Relaxed surfaces of Ba3Bi2O6 (I4/mmm)

Miller indices refer to the conventional cell with roughly a = 4.6 Å, c = 20.6 Å. A slab's termination, or an adsorbate's site, needn't be the most stable one. Unless it was free, the lattice is the bulk crystal's, which may come from another functional.

A (101) slab (6 Ba, 4 Bi and 12 O atoms), relaxed in RPBE with the first 10 atoms held:
22
Lattice="4.6748 0 0 -2.3374 10.6587 0 0 0 24.0836" pbc="T T F"
O 2.337 1.865 10.181
Ba 0 3.667 10.585
O 0 6.126 11.138
Bi 0 8.201 11.605
O 2.337 8.281 11.623
O 0 1.353 12.461
Bi 2.337 1.433 12.479
O 2.337 3.508 12.945
Ba 2.337 5.967 13.498
O 0 7.768 13.903
Bi 2.337 2.571 8.11
O 0 2.141 8.361
O 2.337 4.509 8.891
Ba 2.337 6.946 9.25
O 0 8.678 9.379
Ba 0 0.013 9.831
Ba 2.337 9.62 14.253
O 2.337 0.956 14.704
Ba 0 2.687 14.833
O 0 5.125 15.193
O 2.337 7.493 15.723
Bi 0 7.062 15.974

A (101) slab (6 Ba, 4 Bi and 12 O atoms), relaxed in RPBE with the first 13 atoms held:
22
Lattice="4.6748 0 0 -2.3374 10.6587 0 0 0 24.0836" pbc="T T F"
Bi 2.337 2.571 6.86
O 0 2.141 7.111
O 2.337 4.509 7.641
Ba 2.337 6.946 8
O 0 8.678 8.129
Ba 0 0.013 8.581
O 2.337 1.865 8.931
Ba 0 3.667 9.335
O 0 6.126 9.888
Bi 0 8.201 10.355
O 2.337 8.281 10.373
O 0 1.353 11.211
Bi 2.337 1.433 11.229
O 2.337 3.518 11.445
Ba 2.337 5.887 12.217
O 0 8.296 13.071
Ba 2.337 9.581 13.165
O 2.337 1.325 13.503
Ba 0 2.721 13.559
O 0 5.266 13.627
O 2.337 7.327 14.519
Bi 0 7.032 14.795

A (101) slab with H added as an adsorbate (12 Ba, 8 Bi, 1 H and 24 O atoms, net moment 0.9 μB), relaxed in RPBE with the first 26 atoms held:
45
Lattice="9.3496 0 0 -2.3374 10.6587 0 0 0 24.0836" pbc="T T F"
Bi 2.337 2.571 6.86
Bi 7.012 2.571 6.86
O 0 2.141 7.111
O 4.675 2.141 7.111
O 2.337 4.509 7.641
O 7.012 4.509 7.641
Ba 2.337 6.946 8
Ba 7.012 6.946 8
O 0 8.678 8.129
O 4.675 8.678 8.129
Ba 0 0.013 8.581
Ba 4.675 0.013 8.581
O 2.337 1.865 8.931
O 7.012 1.865 8.931
Ba 0 3.667 9.335
Ba 4.675 3.667 9.335
O 0 6.126 9.888
O 4.675 6.126 9.888
Bi 0 8.201 10.355
Bi 4.675 8.201 10.355
O 2.337 8.281 10.373
O 7.012 8.281 10.373
O 0 1.353 11.211
Bi 2.337 1.433 11.229
O 4.675 1.353 11.211
Bi 7.012 1.433 11.229
O 6.971 3.542 11.405
O 2.384 3.586 11.734
Ba 7.041 5.887 12.063
Ba 2.317 5.954 12.265
Ba 7.208 9.7 12.985
Ba 2.262 9.756 13.136
O 0.161 8.227 13.239
O 4.527 8.357 13.197
O 2.278 1.064 13.504
O 6.991 1.432 13.501
Ba 4.661 2.825 13.504
Ba 0.014 2.726 13.577
O -0.017 5.275 13.721
O 4.696 5.373 13.671
O 7.028 7.392 14.389
Bi 4.882 7.114 14.839
Bi -0.194 7.001 14.907
O 2.306 7.467 15.151
H 2.356 7.381 16.117

A (101) slab with H added as an adsorbate (12 Ba, 8 Bi, 1 H and 24 O atoms, net moment 1 μB), relaxed in RPBE with the first 26 atoms held:
45
Lattice="9.3496 0 0 -2.3374 10.6587 0 0 0 24.0836" pbc="T T F"
Bi 2.337 2.571 6.86
Bi 7.012 2.571 6.86
O 0 2.141 7.111
O 4.675 2.141 7.111
O 2.337 4.509 7.641
O 7.012 4.509 7.641
Ba 2.337 6.946 8
Ba 7.012 6.946 8
O 0 8.678 8.129
O 4.675 8.678 8.129
Ba 0 0.013 8.581
Ba 4.675 0.013 8.581
O 2.337 1.865 8.931
O 7.012 1.865 8.931
Ba 0 3.667 9.335
Ba 4.675 3.667 9.335
O 0 6.126 9.888
O 4.675 6.126 9.888
Bi 0 8.201 10.355
Bi 4.675 8.201 10.355
O 2.337 8.281 10.373
O 7.012 8.281 10.373
O 0 1.353 11.211
Bi 2.337 1.433 11.229
O 4.675 1.353 11.211
Bi 7.012 1.433 11.229
O 2.317 3.519 11.494
O 7.04 3.517 11.468
Ba 2.324 5.908 12.214
Ba 6.953 5.923 12.182
O 4.76 8.261 13.062
Ba 2.484 9.607 13.153
Ba 6.946 9.647 13.181
O 0.068 8.669 13.315
O 7.003 1.293 13.515
O -0.04 5.455 13.516
Ba 4.649 2.779 13.639
Ba -0.048 2.9 13.571
O 4.704 5.265 13.619
O 2.468 7.339 14.478
O 7.097 7.378 14.496
O 2.25 2.19 14.835
Bi 4.608 7.014 14.809
Bi -0.097 7.158 14.809
H 2.235 2.066 15.799

A (101) slab (12 Ba, 8 Bi and 24 O atoms), relaxed in RPBE with the first 26 atoms held:
44
Lattice="9.3496 0 0 -2.3374 10.6587 0 0 0 24.0836" pbc="T T F"
Bi 2.337 2.571 6.86
Bi 7.012 2.571 6.86
O 0 2.141 7.111
O 4.675 2.141 7.111
O 2.337 4.509 7.641
O 7.012 4.509 7.641
Ba 2.337 6.946 8
Ba 7.012 6.946 8
O 0 8.678 8.129
O 4.675 8.678 8.129
Ba 0 0.013 8.581
Ba 4.675 0.013 8.581
O 2.337 1.865 8.931
O 7.012 1.865 8.931
Ba 0 3.667 9.335
Ba 4.675 3.667 9.335
O 0 6.126 9.888
O 4.675 6.126 9.888
Bi 0 8.201 10.355
Bi 4.675 8.201 10.355
O 2.337 8.281 10.373
O 7.012 8.281 10.373
O 0 1.353 11.211
Bi 2.337 1.433 11.229
O 4.675 1.353 11.211
Bi 7.012 1.433 11.229
O 2.328 3.517 11.437
O 7.013 3.517 11.446
Ba 2.309 5.886 12.216
Ba 6.971 5.885 12.216
O 0.071 8.314 13.083
O 4.751 8.275 13.059
Ba 2.366 9.588 13.148
Ba 7.037 9.588 13.148
O 2.344 1.32 13.497
O 7.019 1.315 13.501
Ba 0.004 2.728 13.556
Ba 4.678 2.715 13.566
O -0.008 5.269 13.621
O 4.653 5.252 13.633
O 2.446 7.341 14.511
O 7.117 7.328 14.507
Bi -0.082 7.034 14.796
Bi 4.593 7.026 14.797

A (101) slab (6 Ba, 4 Bi and 12 O atoms), relaxed in r2SCAN with the first 11 atoms held:
22
Lattice="4.5683 0 0 -2.2842 10.4416 0 0 0 23.8885" pbc="T T F"
Bi 2.284 2.497 6.828
O 0 2.112 7.088
O 2.284 4.394 7.618
Ba 2.284 6.811 7.95
O 0 8.539 8.075
Ba 2.284 10.426 8.527
O 2.284 1.844 8.879
Ba 0 3.596 9.272
O 0 6.047 9.821
Bi 0 8.087 10.278
O 2.284 8.098 10.281
O 0 1.298 11.109
Bi 2.284 1.226 11.217
O 2.284 3.278 11.539
Ba 2.284 5.749 12.028
O 0 7.997 12.87
Ba 2.284 9.369 13.044
O 2.284 1.027 13.398
Ba 0 2.63 13.409
O 0 5.104 13.452
O 2.284 7.091 14.318
Bi 0 6.821 14.612

A (101) slab with CO added as an adsorbate (12 Ba, 8 Bi, 1 C and 25 O atoms), relaxed in r2SCAN with the first 22 atoms held:
46
Lattice="9.1367 0 0 -2.2842 10.4416 0 0 0 23.8885" pbc="T T F"
Bi 2.284 2.497 6.828
Bi 6.852 2.497 6.828
O 0 2.112 7.088
O 4.568 2.112 7.088
O 2.284 4.394 7.618
O 6.852 4.394 7.618
Ba 2.284 6.811 7.95
Ba 6.852 6.811 7.95
O 0 8.539 8.075
O 4.568 8.539 8.075
Ba 2.284 10.426 8.527
Ba 6.852 10.426 8.527
O 2.284 1.844 8.879
O 6.852 1.844 8.879
Ba 0 3.596 9.272
Ba 4.568 3.596 9.272
O 0 6.047 9.821
O 4.568 6.047 9.821
Bi 0 8.087 10.278
O 2.284 8.098 10.281
Bi 4.568 8.087 10.278
O 6.852 8.098 10.281
O -0.048 1.165 11.044
O 4.499 1.455 11.143
Bi 6.857 1.203 11.153
Bi 2.282 1.258 11.234
O 2.015 3.277 11.538
O 6.924 3.259 11.549
Ba 6.847 5.807 12.011
Ba 2.306 5.738 12.053
O 4.53 7.874 12.836
O -0.053 8.15 12.89
Ba 2.381 9.314 13.05
Ba 6.695 9.371 13.094
O 6.897 0.947 13.317
Ba -0.138 2.77 13.333
O -0.039 5.233 13.41
Ba 4.867 2.629 13.512
O 4.584 5.059 13.45
C 2.291 0.915 13.99
O 6.768 7.046 14.318
O 2.23 7.06 14.292
O 3.385 0.69 14.6
O 1.172 0.775 14.575
Bi 4.608 6.754 14.633
Bi 0.027 6.927 14.608

A (101) slab with CO added as an adsorbate (12 Ba, 8 Bi, 1 C and 25 O atoms), relaxed in r2SCAN with the first 22 atoms held:
46
Lattice="9.1367 0 0 -2.2842 10.4416 0 0 0 23.8885" pbc="T T F"
Bi 2.284 2.497 6.828
Bi 6.852 2.497 6.828
O 0 2.112 7.088
O 4.568 2.112 7.088
O 2.284 4.394 7.618
O 6.852 4.394 7.618
Ba 2.284 6.811 7.95
Ba 6.852 6.811 7.95
O 0 8.539 8.075
O 4.568 8.539 8.075
Ba 2.284 10.426 8.527
Ba 6.852 10.426 8.527
O 2.284 1.844 8.879
O 6.852 1.844 8.879
Ba 0 3.596 9.272
Ba 4.568 3.596 9.272
O 0 6.047 9.821
O 4.568 6.047 9.821
Bi 0 8.087 10.278
O 2.284 8.098 10.281
Bi 4.568 8.087 10.278
O 6.852 8.098 10.281
O -0.013 1.225 11.005
Bi 2.264 1.283 11.064
O 4.527 1.417 11.086
Bi 6.847 1.218 11.179
O 2.117 3.273 11.5
O 6.942 3.267 11.53
Ba 2.268 5.745 12.043
Ba 6.821 5.786 12.021
O 4.64 7.912 12.873
O 0.053 8.075 12.866
Ba 2.404 9.314 13.142
Ba 6.824 9.403 13.202
O 6.865 1.002 13.35
Ba -0.147 2.722 13.388
O -0.019 5.17 13.422
O 2.042 1.123 13.492
Ba 4.657 2.56 13.527
O 4.59 5.024 13.452
O 2.378 7.016 14.298
O 6.914 7.057 14.309
Bi 4.542 6.733 14.63
Bi -0.048 6.882 14.611
C 2.227 0.457 14.667
O 3.437 0.414 15.03

A (101) slab with CO added as an adsorbate (12 Ba, 8 Bi, 1 C and 25 O atoms), relaxed in r2SCAN with the first 22 atoms held:
46
Lattice="9.1367 0 0 -2.2842 10.4416 0 0 0 23.8885" pbc="T T F"
Bi 2.284 2.497 6.828
Bi 6.852 2.497 6.828
O 0 2.112 7.088
O 4.568 2.112 7.088
O 2.284 4.394 7.618
O 6.852 4.394 7.618
Ba 2.284 6.811 7.95
Ba 6.852 6.811 7.95
O 0 8.539 8.075
O 4.568 8.539 8.075
Ba 2.284 10.426 8.527
Ba 6.852 10.426 8.527
O 2.284 1.844 8.879
O 6.852 1.844 8.879
Ba 0 3.596 9.272
Ba 4.568 3.596 9.272
O 0 6.047 9.821
O 4.568 6.047 9.821
Bi 0 8.087 10.278
O 2.284 8.098 10.281
Bi 4.568 8.087 10.278
O 6.852 8.098 10.281
O -0.019 1.139 11.04
Bi 2.294 1.292 11.061
O 4.524 1.494 11.079
Bi 6.858 1.202 11.186
O 2.025 3.277 11.471
O 6.975 3.243 11.568
Ba 2.254 5.751 12.048
Ba 6.853 5.757 12.008
O 4.566 7.94 12.885
O 0.02 8.04 12.877
Ba 6.76 9.359 13.147
Ba 2.321 9.343 13.224
O 6.873 0.962 13.353
Ba -0.027 2.647 13.412
O 4.563 5.045 13.4
O 2.55 1.154 13.461
Ba 4.801 2.605 13.548
O -0.024 5.121 13.451
O 2.33 7.023 14.322
O 6.87 7.01 14.288
Bi 4.526 6.731 14.616
Bi -0.071 6.84 14.621
C 2.388 0.583 14.688
O 1.184 0.472 15.038

A (101) slab with CO added as an adsorbate (12 Ba, 8 Bi, 1 C and 25 O atoms), relaxed in r2SCAN with the first 22 atoms held:
46
Lattice="9.1367 0 0 -2.2842 10.4416 0 0 0 23.8885" pbc="T T F"
Bi 2.284 2.497 6.828
Bi 6.852 2.497 6.828
O 0 2.112 7.088
O 4.568 2.112 7.088
O 2.284 4.394 7.618
O 6.852 4.394 7.618
Ba 2.284 6.811 7.95
Ba 6.852 6.811 7.95
O 0 8.539 8.075
O 4.568 8.539 8.075
Ba 2.284 10.426 8.527
Ba 6.852 10.426 8.527
O 2.284 1.844 8.879
O 6.852 1.844 8.879
Ba 0 3.596 9.272
Ba 4.568 3.596 9.272
O 0 6.047 9.821
O 4.568 6.047 9.821
Bi 0 8.087 10.278
O 2.284 8.098 10.281
Bi 4.568 8.087 10.278
O 6.852 8.098 10.281
O -0.116 1.069 10.992
Bi 2.245 1.326 11.195
Bi 6.83 1.251 11.197
O 4.411 1.644 11.323
O 1.809 3.304 11.429
O 6.967 3.292 11.552
Ba 6.84 5.822 12.016
Ba 2.294 5.702 12.082
O 4.688 7.905 12.815
O 0.044 8.105 12.829
Ba 2.428 9.303 12.984
Ba 6.806 9.424 13.038
O 6.972 0.949 13.36
Ba -0.112 2.808 13.363
O -0.046 5.255 13.431
O 4.648 5.081 13.455
Ba 4.937 2.651 13.747
C 2.306 1.28 14.005
O 2.404 7.082 14.271
O 6.926 7.153 14.336
O 3.237 0.483 14.372
O 2.239 2.435 14.542
Bi 4.567 6.796 14.618
Bi -0.036 6.958 14.598

A (101) slab (12 Ba, 8 Bi and 24 O atoms), relaxed in r2SCAN with the first 22 atoms held:
44
Lattice="9.1367 0 0 -2.2842 10.4416 0 0 0 23.8885" pbc="T T F"
Bi 2.284 2.497 6.828
Bi 6.852 2.497 6.828
O 0 2.112 7.088
O 4.568 2.112 7.088
O 2.284 4.394 7.618
O 6.852 4.394 7.618
Ba 2.284 6.811 7.95
Ba 6.852 6.811 7.95
O 0 8.539 8.075
O 4.568 8.539 8.075
Ba 2.284 10.426 8.527
Ba 6.852 10.426 8.527
O 2.284 1.844 8.879
O 6.852 1.844 8.879
Ba 0 3.596 9.272
Ba 4.568 3.596 9.272
O 0 6.047 9.821
O 4.568 6.047 9.821
Bi 0 8.087 10.278
O 2.284 8.098 10.281
Bi 4.568 8.087 10.278
O 6.852 8.098 10.281
O -0.016 1.12 11.12
O 4.553 1.477 11.131
Bi 2.29 1.231 11.221
Bi 6.844 1.228 11.218
O 2.08 3.274 11.526
O 7.019 3.272 11.537
Ba 2.246 5.738 12.028
Ba 6.844 5.745 12.025
O 0.034 7.999 12.872
O 4.616 7.977 12.865
Ba 2.305 9.353 13.047
Ba 6.861 9.373 13.033
O 2.328 1.036 13.4
O 6.807 1.017 13.398
Ba -0.007 2.646 13.372
O 4.55 5.076 13.432
Ba 4.568 2.595 13.484
O -0.003 5.114 13.481
O 2.349 7.102 14.31
O 6.907 7.073 14.316
Bi -0.056 6.834 14.624
Bi 4.525 6.794 14.602

A (101) slab (12 Ba, 8 Bi and 24 O atoms), relaxed in r2SCAN with the first 20 atoms held:
44
Lattice="9.1372 0 0 -2.2843 10.4415 0 0 0 23.8895" pbc="T T F"
O 2.284 1.843 8.879
O 6.853 1.843 8.879
Ba 0 3.596 9.272
Ba 4.569 3.596 9.272
O 0 6.046 9.822
O 4.569 6.046 9.822
Bi 0 8.087 10.279
O 2.284 8.099 10.282
Bi 4.569 8.087 10.279
O 6.853 8.099 10.282
O 0 1.343 11.108
O 4.569 1.343 11.108
Bi 2.284 1.355 11.111
Bi 6.853 1.355 11.111
O 2.284 3.396 11.569
O 6.853 3.396 11.569
Ba 2.284 5.846 12.118
Ba 6.853 5.846 12.118
O 0 7.599 12.511
O 4.569 7.599 12.511
Bi 2.291 2.497 6.829
Bi 6.86 2.495 6.829
O -0.006 2.116 7.089
O 4.562 2.114 7.09
O 2.293 4.395 7.616
O 6.858 4.394 7.616
Ba 2.293 6.813 7.95
Ba 6.857 6.811 7.95
O 0.006 8.54 8.075
O 4.575 8.533 8.074
Ba 2.278 10.425 8.527
Ba 6.851 10.425 8.523
Ba 2.295 9.459 12.864
Ba 6.866 9.458 12.864
O 2.281 0.902 13.315
O 6.844 0.907 13.316
Ba -0.005 2.631 13.439
Ba 4.565 2.63 13.441
O 0.01 5.047 13.774
O 4.572 5.046 13.776
O 2.272 7.327 14.302
O 6.841 7.326 14.301
Bi 0.014 6.946 14.561
Bi 4.582 6.946 14.561

A (101) slab (12 Ba, 8 Bi and 24 O atoms), relaxed in r2SCAN with the first 14 atoms held:
44
Lattice="9.1372 0 0 -2.2843 10.4415 0 0 0 23.8895" pbc="T T F"
Bi 2.291 2.497 6.828
Bi 6.86 2.495 6.829
O -0.006 2.116 7.089
O 4.562 2.114 7.089
O 2.293 4.395 7.616
O 6.858 4.394 7.616
Ba 2.293 6.813 7.95
Ba 6.857 6.811 7.95
O 0.006 8.54 8.075
O 4.575 8.533 8.074
Ba 2.278 10.425 8.526
Ba 6.851 10.425 8.523
O 2.284 1.843 8.879
O 6.853 1.843 8.879
Ba 4.548 3.629 9.308
Ba 0.03 3.589 9.394
O 0.309 6.171 9.898
O 4.263 6.162 9.875
Bi -0.005 8.191 10.242
Bi 4.581 8.181 10.244
O 6.858 7.793 10.274
O 2.291 8.443 10.413
O 0.011 0.925 11.113
Bi 2.312 1.308 11.28
Bi 6.842 1.321 11.269
O 4.577 1.775 11.266
O 1.892 3.328 11.496
O 7.276 3.335 11.496
Ba 2.284 5.812 12.013
Ba 6.919 5.787 12.131
O 4.557 8.039 12.885
O -0.047 8.071 12.894
Ba 2.292 9.4 13.034
Ba 6.832 9.43 13.108
Ba 0.023 2.717 13.43
O 2.325 1.167 13.46
O 6.826 1.152 13.451
O 4.588 5.109 13.466
O 0.026 5.18 13.576
Ba 4.577 2.629 13.672
O 2.243 7.179 14.325
O 6.798 7.123 14.385
Bi 4.611 6.848 14.621
Bi 0.066 6.931 14.665

A (101) slab with H2O added as an adsorbate (12 Ba, 8 Bi, 2 H and 25 O atoms), relaxed in r2SCAN with the first 14 atoms held:
47
Lattice="9.1372 0 0 -2.2843 10.4415 0 0 0 23.8895" pbc="T T F"
Bi 2.291 2.497 6.828
Bi 6.86 2.495 6.829
O -0.006 2.116 7.089
O 4.562 2.114 7.089
O 2.293 4.395 7.616
O 6.858 4.394 7.616
Ba 2.293 6.813 7.95
Ba 6.857 6.811 7.95
O 0.006 8.54 8.075
O 4.575 8.533 8.074
Ba 2.278 10.425 8.526
Ba 6.851 10.425 8.523
O 2.284 1.843 8.879
O 6.853 1.843 8.879
Ba 4.609 3.635 9.345
Ba -0.022 3.624 9.38
O 4.431 6.145 9.877
O 0.167 6.168 9.903
Bi 0.011 8.208 10.249
Bi 4.573 8.191 10.24
O 6.869 7.962 10.256
O 2.302 8.28 10.287
O -0.032 1.082 10.982
Bi 6.843 1.311 11.208
Bi 2.258 1.369 11.158
O 4.505 1.642 11.285
O 7.089 3.371 11.444
O 1.905 3.358 11.498
Ba 2.308 5.852 12.037
Ba 6.869 5.876 12.068
O 4.551 8.002 12.85
O -0.009 8.191 12.882
Ba 6.796 9.481 13.066
Ba 2.371 9.434 13.152
O 6.972 1.152 13.37
Ba -0.102 2.848 13.391
O 1.819 1.092 13.538
O 4.626 5.127 13.495
O -0.026 5.296 13.488
Ba 4.781 2.646 13.705
H 2.514 0.852 14.203
O 2.261 7.131 14.321
O 6.81 7.188 14.349
Bi 4.623 6.865 14.631
Bi 0.049 7.013 14.629
O 3.955 0.641 15.11
H 3.766 0.356 16.005

A (101) slab with H2O added as an adsorbate (12 Ba, 8 Bi, 2 H and 25 O atoms), relaxed in r2SCAN with the first 14 atoms held:
47
Lattice="9.1372 0 0 -2.2843 10.4415 0 0 0 23.8895" pbc="T T F"
Bi 2.291 2.497 6.828
Bi 6.86 2.495 6.829
O -0.006 2.116 7.089
O 4.562 2.114 7.089
O 2.293 4.395 7.616
O 6.858 4.394 7.616
Ba 2.293 6.813 7.95
Ba 6.857 6.811 7.95
O 0.006 8.54 8.075
O 4.575 8.533 8.074
Ba 2.278 10.425 8.526
Ba 6.851 10.425 8.523
O 2.284 1.843 8.879
O 6.853 1.843 8.879
Ba 4.528 3.584 9.33
Ba 0.022 3.565 9.398
O 4.343 6.148 9.835
O 0.26 6.169 9.841
Bi -0.013 8.188 10.222
Bi 4.599 8.171 10.223
O 6.873 7.822 10.254
O 2.307 8.39 10.39
O -0.083 0.863 11.121
Bi 6.832 1.284 11.236
O 4.518 1.731 11.345
Bi 2.299 1.356 11.414
O 1.795 3.349 11.445
O 7.187 3.312 11.57
Ba 2.278 5.759 11.876
Ba 6.865 5.783 12.09
O 4.747 8.038 13.033
Ba 2.357 9.478 12.967
O -0.138 8.226 13.098
Ba 6.81 9.598 13.16
O 4.442 5.135 13.334
O 6.827 0.914 13.383
O 0.12 5.318 13.355
O 2.236 1.255 13.547
Ba -0.152 2.843 13.582
Ba 4.828 2.696 13.832
O 2.301 7.202 14.207
O 6.85 6.607 14.635
Bi 4.417 6.748 14.621
Bi 0.175 6.898 14.651
H 6.885 5.661 14.931
O 6.909 3.842 15.115
H 7.035 3.859 16.068

A (101) slab with H2O added as an adsorbate (12 Ba, 8 Bi, 2 H and 25 O atoms), relaxed in r2SCAN with the first 14 atoms held:
47
Lattice="9.1372 0 0 -2.2843 10.4415 0 0 0 23.8895" pbc="T T F"
Bi 2.291 2.497 6.828
Bi 6.86 2.495 6.829
O -0.006 2.116 7.089
O 4.562 2.114 7.089
O 2.293 4.395 7.616
O 6.858 4.394 7.616
Ba 2.293 6.813 7.95
Ba 6.857 6.811 7.95
O 0.006 8.54 8.075
O 4.575 8.533 8.074
Ba 2.278 10.425 8.526
Ba 6.851 10.425 8.523
O 2.284 1.843 8.879
O 6.853 1.843 8.879
Ba -0.071 3.66 9.309
Ba 4.637 3.602 9.41
O -0.299 6.172 9.872
O 4.846 6.151 9.886
O 2.275 7.808 10.237
Bi 4.565 8.182 10.247
Bi 0.024 8.186 10.26
O 6.843 8.408 10.376
O 4.619 1.053 11.077
Bi 2.256 1.36 11.14
O 0.069 1.657 11.094
Bi 6.871 1.258 11.198
O 2.651 3.331 11.534
O 6.688 3.322 11.497
Ba 6.843 5.873 12.008
Ba 2.395 5.824 12.146
O 4.568 7.977 12.859
O 0.036 8.165 12.891
Ba 6.836 9.437 13.035
Ba 2.407 9.454 13.248
O 6.934 1.078 13.354
O 0.018 5.239 13.401
O 1.776 1.122 13.535
Ba 4.657 2.683 13.477
Ba -0.22 2.78 13.512
O 4.673 5.143 13.589
H 2.48 0.92 14.206
O 6.85 7.194 14.332
O 2.289 7.096 14.382
Bi 0.07 6.94 14.604
Bi 4.683 6.894 14.677
O 3.924 0.74 15.074
H 3.798 0.568 16.009

A (101) slab with NH3 added as an adsorbate (12 Ba, 8 Bi, 3 H, 1 N and 24 O atoms), relaxed in r2SCAN with the first 14 atoms held:
48
Lattice="9.1372 0 0 -2.2843 10.4415 0 0 0 23.8895" pbc="T T F"
Bi 2.291 2.497 6.828
Bi 6.86 2.495 6.829
O -0.006 2.116 7.089
O 4.562 2.114 7.089
O 2.293 4.395 7.616
O 6.858 4.394 7.616
Ba 2.293 6.813 7.95
Ba 6.857 6.811 7.95
O 0.006 8.54 8.075
O 4.575 8.533 8.074
Ba 2.278 10.425 8.526
Ba 6.851 10.425 8.523
O 2.284 1.843 8.879
O 6.853 1.843 8.879
Ba -0.027 3.619 9.313
Ba 4.6 3.581 9.392
O -0.307 6.156 9.861
O 4.828 6.169 9.907
Bi 0.005 8.173 10.238
Bi 4.552 8.2 10.241
O 2.268 7.809 10.272
O 6.838 8.423 10.404
O 4.595 0.899 11.141
Bi 2.293 1.298 11.259
Bi 6.907 1.324 11.319
O 0.034 1.77 11.291
O 2.717 3.315 11.539
O 6.435 3.335 11.485
Ba 6.82 5.806 11.985
Ba 2.347 5.785 12.104
O -0.01 8.06 12.893
O 4.479 8.08 12.89
Ba 6.844 9.439 13.006
Ba 2.212 9.418 13.118
O 2.314 1.048 13.428
Ba 4.591 2.712 13.437
O -0.059 5.137 13.389
O 6.956 1.197 13.486
O 4.598 5.187 13.598
Ba 0.153 2.668 13.728
O 6.799 7.208 14.304
O 2.211 6.994 14.418
Bi -0.034 6.836 14.59
Bi 4.624 6.952 14.656
H 2.25 5.153 15.288
N 2.117 4.242 15.753
H 3.012 4.026 16.182
H 1.499 4.436 16.536

A (101) slab with NH3 added as an adsorbate (12 Ba, 8 Bi, 3 H, 1 N and 24 O atoms), relaxed in r2SCAN with the first 14 atoms held:
48
Lattice="9.1372 0 0 -2.2843 10.4415 0 0 0 23.8895" pbc="T T F"
Bi 2.291 2.497 6.828
Bi 6.86 2.495 6.829
O -0.006 2.116 7.089
O 4.562 2.114 7.089
O 2.293 4.395 7.616
O 6.858 4.394 7.616
Ba 2.293 6.813 7.95
Ba 6.857 6.811 7.95
O 0.006 8.54 8.075
O 4.575 8.533 8.074
Ba 2.278 10.425 8.526
Ba 6.851 10.425 8.523
O 2.284 1.843 8.879
O 6.853 1.843 8.879
Ba -0.025 3.619 9.314
Ba 4.598 3.582 9.391
O -0.309 6.156 9.863
O 4.829 6.169 9.913
Bi 0.006 8.174 10.238
Bi 4.553 8.201 10.241
O 2.27 7.808 10.271
O 6.839 8.423 10.403
O 4.564 0.902 11.132
Bi 2.288 1.295 11.254
Bi 6.902 1.332 11.327
O 0.004 1.768 11.292
O 2.689 3.316 11.542
O 6.412 3.339 11.483
Ba 6.82 5.806 11.991
Ba 2.346 5.79 12.114
O -0.002 8.057 12.893
O 4.493 8.095 12.892
Ba 6.858 9.439 13.004
Ba 2.218 9.435 13.118
O 2.305 1.037 13.423
Ba 4.572 2.725 13.44
O -0.057 5.139 13.403
O 6.935 1.213 13.492
O 4.596 5.197 13.61
Ba 0.153 2.67 13.73
O 6.81 7.208 14.31
O 2.218 7.014 14.428
Bi -0.036 6.842 14.598
Bi 4.628 6.969 14.66
H 2.246 5.155 15.288
N 2.16 4.224 15.73
H 3.067 4.04 16.149
H 1.544 4.371 16.525

A (101) slab with NH3 added as an adsorbate (12 Ba, 8 Bi, 3 H, 1 N and 24 O atoms), relaxed in r2SCAN with the first 14 atoms held:
48
Lattice="9.1372 0 0 -2.2843 10.4415 0 0 0 23.8895" pbc="T T F"
Bi 2.291 2.497 6.828
Bi 6.86 2.495 6.829
O -0.006 2.116 7.089
O 4.562 2.114 7.089
O 2.293 4.395 7.616
O 6.858 4.394 7.616
Ba 2.293 6.813 7.95
Ba 6.857 6.811 7.95
O 0.006 8.54 8.075
O 4.575 8.533 8.074
Ba 2.278 10.425 8.526
Ba 6.851 10.425 8.523
O 2.284 1.843 8.879
O 6.853 1.843 8.879
Ba -0.016 3.63 9.306
Ba 4.595 3.589 9.398
O -0.318 6.161 9.877
O 4.867 6.165 9.906
Bi 0.016 8.176 10.246
Bi 4.558 8.189 10.244
O 2.28 7.785 10.261
O 6.848 8.435 10.413
O 4.584 0.96 11.132
O 0.013 1.744 11.235
Bi 2.273 1.329 11.266
Bi 6.877 1.303 11.267
O 6.484 3.329 11.501
O 2.688 3.353 11.5
Ba 6.844 5.811 11.995
Ba 2.361 5.811 12.159
O 4.507 8.044 12.895
O 0.008 8.053 12.904
Ba 6.858 9.413 13.005
Ba 2.271 9.468 13.167
O 2.223 1.168 13.443
O 6.926 1.152 13.444
Ba 4.591 2.698 13.44
O 0.008 5.127 13.459
Ba -0.001 2.64 13.637
O 4.606 5.164 13.599
O 6.819 7.183 14.318
O 2.232 7.102 14.478
Bi 0.012 6.848 14.625
Bi 4.656 6.922 14.672
H 2.28 8.552 15.896
N 2.294 9.555 16.133
H 1.487 9.743 16.716
H 3.113 9.725 16.703

A (001) slab with BaBi2O4 beyond the crystal's formula (4 Ba, 4 Bi and 10 O atoms), relaxed in r2SCAN:
18
Lattice="4.5686 0 0 0 4.5686 0 0 0 29.7906" pbc="T T F"
Bi 0.173 0.172 7.711
O 2.151 0.024 8.324
O 0.026 2.15 8.325
Ba 2.333 2.331 9.809
Bi 0.014 0.013 11.691
O 2.265 0.01 11.773
O 0.01 2.264 11.773
Ba 2.296 2.297 13.499
O 4.551 4.549 13.762
O 2.302 2.304 16.029
Ba 4.557 4.556 16.292
O 2.275 0.021 18.018
O 0.019 2.275 18.018
Bi 2.27 2.271 18.1
Ba 4.52 4.522 19.982
O 2.258 0.135 21.466
O 0.133 2.26 21.466
Bi 2.111 2.112 22.079

A (001) slab (3 Ba, 2 Bi and 6 O atoms), relaxed in r2SCAN:
11
Lattice="4.5686 0 0 0 4.5686 0 0 0 23.7847" pbc="T T F"
O 0 0 7.905
Ba 2.284 2.284 8.216
Bi 0 0 9.961
O 2.284 0 9.961
O 0 2.284 9.961
Ba 2.284 2.284 11.892
Bi 0 0 13.824
O 2.284 0 13.824
O 0 2.284 13.824
Ba 2.284 2.284 15.569
O 0 0 15.88

A (001) slab with Ba2Bi2O6 beyond the crystal's formula (5 Ba, 4 Bi and 12 O atoms), relaxed in r2SCAN:
21
Lattice="4.5686 0 0 0 4.5686 0 0 0 32.3997" pbc="T T F"
Bi 2.284 2.284 7.949
O 2.284 0 8.084
O 0 2.284 8.084
Ba 0 0 9.551
O 2.284 2.284 10.029
O 0 0 12.255
Ba 2.284 2.284 12.441
Bi 0 0 14.303
O 2.284 0 14.394
O 0 2.284 14.394
Ba 2.284 2.284 16.2
O 2.284 0 18.006
O 0 2.284 18.006
Bi 0 0 18.097
Ba 2.284 2.284 19.959
O 0 0 20.145
O 2.284 2.284 22.37
Ba 0 0 22.849
O 2.284 0 24.316
O 0 2.284 24.316
Bi 2.284 2.284 24.45
